Relaxed surfaces of MgGa2GeN4 (I-42m)

Miller indices refer to the conventional cell with roughly a = 4.6 Å, c = 8.9 Å. A slab's termination, or an adsorbate's site, needn't be the most stable one. Unless it was free, the lattice is the bulk crystal's, which may come from another functional.

A (110) slab (8 Ga, 4 Ge, 4 Mg and 16 N atoms), relaxed in r2SCAN with the first 16 atoms held:
32
Lattice="5.4664 0 0 -1.6386 5.215 0 0 0 25.7575" pbc="T T F"
Ge 0 0 10.394
N 1.782 0.554 10.394
Mg 1.914 2.607 10.394
N 3.834 3.349 10.394
N 4.573 0.656 11.895
Ga 2.733 0 12.012
Ga -0.819 2.607 12.012
N 1.02 3.264 12.128
Mg 0 0 13.629
N 1.92 0.742 13.629
Ge 1.914 2.607 13.629
N 3.696 3.161 13.629
N 1.02 3.264 15.13
Ga 2.733 0 15.246
Ga -0.819 2.607 15.246
N 4.573 0.656 15.363
N 1.891 0.723 7.166
N 3.705 3.194 7.166
Mg -1.581 5.172 7.196
Ge 2.125 2.453 7.407
N 1.001 3.277 8.614
Ga -0.815 2.607 8.75
Ga 1.097 5.211 8.75
N 4.567 0.66 8.884
Ge 5.463 0.002 16.889
N 1.764 0.574 16.866
Mg 1.927 2.598 16.936
N 3.809 3.36 16.866
Ga -0.626 2.537 18.288
Ga 1.22 5.052 18.288
N 4.541 0.679 18.366
N 0.993 3.283 18.654

A (102) slab (14 Ga, 7 Ge, 7 Mg and 28 N atoms), relaxed in r2SCAN:
56
Lattice="4.5743 0 0 0 12.7033 0 0 0 23.9655" pbc="T T F"
N 1.222 1.635 7.142
N 0.945 4.795 7.123
Mg 0.115 0 7.206
N 1.049 7.845 7.277
N 1.168 11.017 7.265
Ga 0.204 3.105 7.437
Ge 0.16 6.308 7.492
Ga 0.185 9.494 7.483
Ga 2.249 1.506 8.736
Mg 2.28 4.668 8.739
N 3.316 9.508 8.731
Ge 2.253 11.077 8.738
N 3.447 6.353 8.789
Ga 2.287 7.889 8.811
N 3.341 12.582 8.796
N 3.475 3.042 8.881
N 1.048 1.517 10.346
N 1.225 11.063 10.332
Ge 4.552 3.035 10.421
N 1.046 4.584 10.444
Ga 4.558 6.212 10.448
N 1.189 7.759 10.446
Mg 4.55 9.437 10.42
Ga 4.558 12.589 10.352
N 3.308 6.227 11.927
Mg 2.272 1.41 11.983
N 3.5 3.068 11.96
Ga 2.258 4.563 11.989
Ge 2.253 7.762 11.983
N 3.308 9.297 12.038
Ga 2.258 10.961 11.976
N 3.5 12.456 12.006
Mg 4.55 6.087 13.545
N 1.189 7.765 13.52
Ga 4.558 9.312 13.518
N 1.046 10.94 13.522
Ge 4.552 12.489 13.545
N 1.048 1.303 13.619
Ga 4.558 2.935 13.613
N 1.225 4.46 13.634
N 3.475 12.482 15.085
Ga 2.249 1.314 15.23
N 3.341 2.941 15.17
Ge 2.253 4.446 15.228
N 3.316 6.016 15.235
Ga 2.287 7.635 15.155
N 3.447 9.171 15.176
Mg 2.28 10.856 15.227
Ga 0.185 6.03 16.482
Ge 0.16 9.216 16.474
Ga 0.204 12.419 16.528
N 1.168 4.507 16.701
N 1.049 7.679 16.689
N 1.222 1.186 16.824
Mg 0.115 2.82 16.76
N 0.945 10.729 16.843

A (103) slab (20 Ga, 10 Ge, 10 Mg and 40 N atoms), relaxed in r2SCAN:
80
Lattice="4.5743 0 0 0 16.3093 0 0 0 26.6796" pbc="T T F"
Ge 0.299 2.233 7.306
N 1.038 3.881 7.535
Ga 0.25 5.488 8.048
N 2.68 11.341 8.031
N 1.22 7.059 8.135
Ga 2.355 13.244 8.111
N 3.311 14.854 8.051
Mg 2.32 0.287 8.222
Mg 0.309 8.804 8.389
N 3.464 2.039 8.553
N 1.521 10.553 8.728
Ga 2.346 3.579 8.952
Ga 4.461 11.627 9.16
N 3.362 5.225 9.251
N 0.888 13.268 9.318
Ge 4.451 14.797 9.503
Ge 2.333 6.777 9.565
N 0.989 -0.001 9.811
N 3.437 8.272 9.92
Ga 4.561 1.637 10.183
Ga 2.335 9.836 10.368
N 1.223 3.132 10.552
N 3.514 11.274 10.803
Mg 0.028 4.785 10.892
Mg 2.23 12.891 10.941
N 1.288 6.426 11.121
N 3.467 14.545 11.089
Ga 2.239 16.026 11.346
Ga 0.026 7.88 11.483
N 3.323 1.338 11.66
N 1.073 9.486 11.82
Ge 2.284 2.838 12.068
Ge 0.009 10.968 12.251
N 3.354 4.326 12.459
N 1.044 12.475 12.539
Ga 2.301 5.963 12.718
Ga 4.551 14.113 12.656
N 1.207 15.613 12.941
N 3.53 7.442 13.08
Mg 4.571 0.93 13.258
Mg 2.284 9.053 13.422
N 1.243 2.541 13.6
N 3.495 10.678 13.739
Ga 0.014 4.019 13.962
Ga 2.263 12.179 14.024
N 3.331 13.816 14.141
N 1.067 5.656 14.221
Ge 2.296 15.324 14.429
Ge 4.571 7.144 14.611
N 3.36 0.497 14.86
N 1.036 8.645 15.02
Ga 2.314 2.103 15.196
Ga 4.526 10.266 15.334
N 3.575 3.556 15.558
N 1.18 11.747 15.591
Mg 4.517 13.401 15.738
Mg 2.315 5.197 15.788
N 1.227 15.018 15.877
N 3.51 6.85 16.128
Ga 0.048 0.147 16.311
Ga 2.274 8.346 16.497
N 1.149 1.711 16.759
N 3.276 9.983 16.868
Ge 0.046 3.205 17.115
Ge 2.164 11.495 17.177
N 1.075 4.757 17.428
N 3.176 13.024 17.362
Ga 2.174 14.665 17.52
Ga 0.059 6.404 17.727
N 3.808 15.738 17.952
N 1.177 7.943 18.127
Mg 2.597 1.179 18.29
N 3.507 2.923 18.544
Mg 0.033 9.695 18.457
Ga 2.537 4.494 18.632
N 1.024 11.438 18.629
Ga 0.068 13.048 18.568
N 0.393 14.951 18.649
N 3.325 6.101 19.144
Ge 2.586 7.749 19.374

A (112) slab (16 Ga, 8 Ge, 8 Mg and 32 N atoms), relaxed in r2SCAN with the first 24 atoms held:
64
Lattice="5.4664 0 0 0 12.938 0 0 0 24.75" pbc="T T F"
Mg 1.639 0 11.633
Ga 4.372 1.617 11.633
Ge 1.639 3.234 11.633
Ga 4.372 4.852 11.633
Mg 1.639 6.469 11.633
Ga 4.372 8.086 11.633
Ge 1.639 9.703 11.633
Ga 4.372 11.321 11.633
N 5.323 3.234 12.187
N 5.323 9.703 12.187
N 2.532 1.734 12.289
N 2.532 4.735 12.289
N 2.532 8.203 12.289
N 2.532 11.204 12.289
N 5.185 0 12.375
N 5.185 6.469 12.375
Ge 5.191 0 14.241
Ga 2.458 1.617 14.241
Mg 5.191 3.234 14.241
Ga 2.458 4.852 14.241
Ge 5.191 6.469 14.241
Ga 2.458 8.086 14.241
Mg 5.191 9.703 14.241
Ga 2.458 11.321 14.241
N 5.297 0 7.748
Ge 3.599 6.469 8.62
Ga 0.754 1.39 8.914
Ga 0.754 11.548 8.914
Ge 3.84 0 8.985
Mg 3.542 3.223 9.176
Mg 3.542 9.715 9.176
Ga 0.77 4.866 9.295
Ga 0.77 8.072 9.295
N 1.752 6.469 9.447
N 2.016 0 9.477
N 1.581 3.179 9.574
N 4.402 4.971 9.62
N 4.402 7.967 9.62
N 1.581 9.759 9.574
N 4.473 1.576 9.747
N 4.473 11.362 9.747
N 3.398 0 14.746
N 3.409 6.469 14.741
N 0.626 4.96 14.811
N 0.626 7.978 14.811
N 0.634 1.478 14.889
N 3.254 3.224 14.887
N 3.254 9.714 14.887
N 0.634 11.46 14.889
Mg 3.448 0 16.849
Ga 0.356 1.977 16.78
Ge 3.25 3.224 16.833
Ge 3.25 9.714 16.833
Ga 0.356 10.961 16.78
Ga 0.537 4.849 16.909
Ga 0.537 8.089 16.909
Mg 3.293 6.469 17.065
N 4.173 4.712 17.246
N 4.173 8.226 17.246
N 1.328 6.469 17.33
N 4.126 1.724 17.381
N 1.512 3.252 17.357
N 1.512 9.686 17.357
N 4.126 11.214 17.381
